Relaxed structures from a DFT study of gaseous BMe2Et; name: ethyldimethylborane

They can include metastable forms and fragments. An ion may have rearranged or come apart. Learned potentials proposed many of the starting structures.

The neutral form of BMe2Et (1 B, 4 C and 11 H atoms, singlet), relaxed in ωB97X-D3(BJ):
16
pbc="F F F"
B 0.118 0.087 -0.558
C 0.875 -0.23 -1.904
H 0.208 -0.158 -2.78
H 1.634 0.562 -2.053
H 1.399 -1.199 -1.931
C -0.873 1.31 -0.485
H -0.856 1.971 -1.366
H -0.721 1.918 0.423
H -1.9 0.908 -0.393
C -0.291 -0.453 2.026
C 0.352 -0.846 0.694
H -0.093 -1.193 2.818
H -1.385 -0.357 1.932
H 0.088 0.518 2.383
H 1.444 -0.986 0.813
H 0.002 -1.851 0.381

The cation of BMe2Et (1 B, 4 C and 11 H atoms, charge +1, doublet), relaxed in ωB97X-D3(BJ):
16
pbc="F F F"
B 0.109 0.21 -0.759
C 0.933 -0.297 -1.937
H 0.262 -0.372 -2.813
H 1.669 0.495 -2.182
H 1.468 -1.247 -1.809
C -0.86 1.347 -0.415
H -0.968 1.981 -1.314
H -0.495 1.968 0.419
H -1.853 0.962 -0.13
C -0.366 -0.461 2.025
C 0.322 -0.865 0.778
H -0.105 -1.235 2.779
H -1.461 -0.466 1.94
H -0.008 0.496 2.428
H 1.421 -0.768 0.747
H -0.068 -1.748 0.242
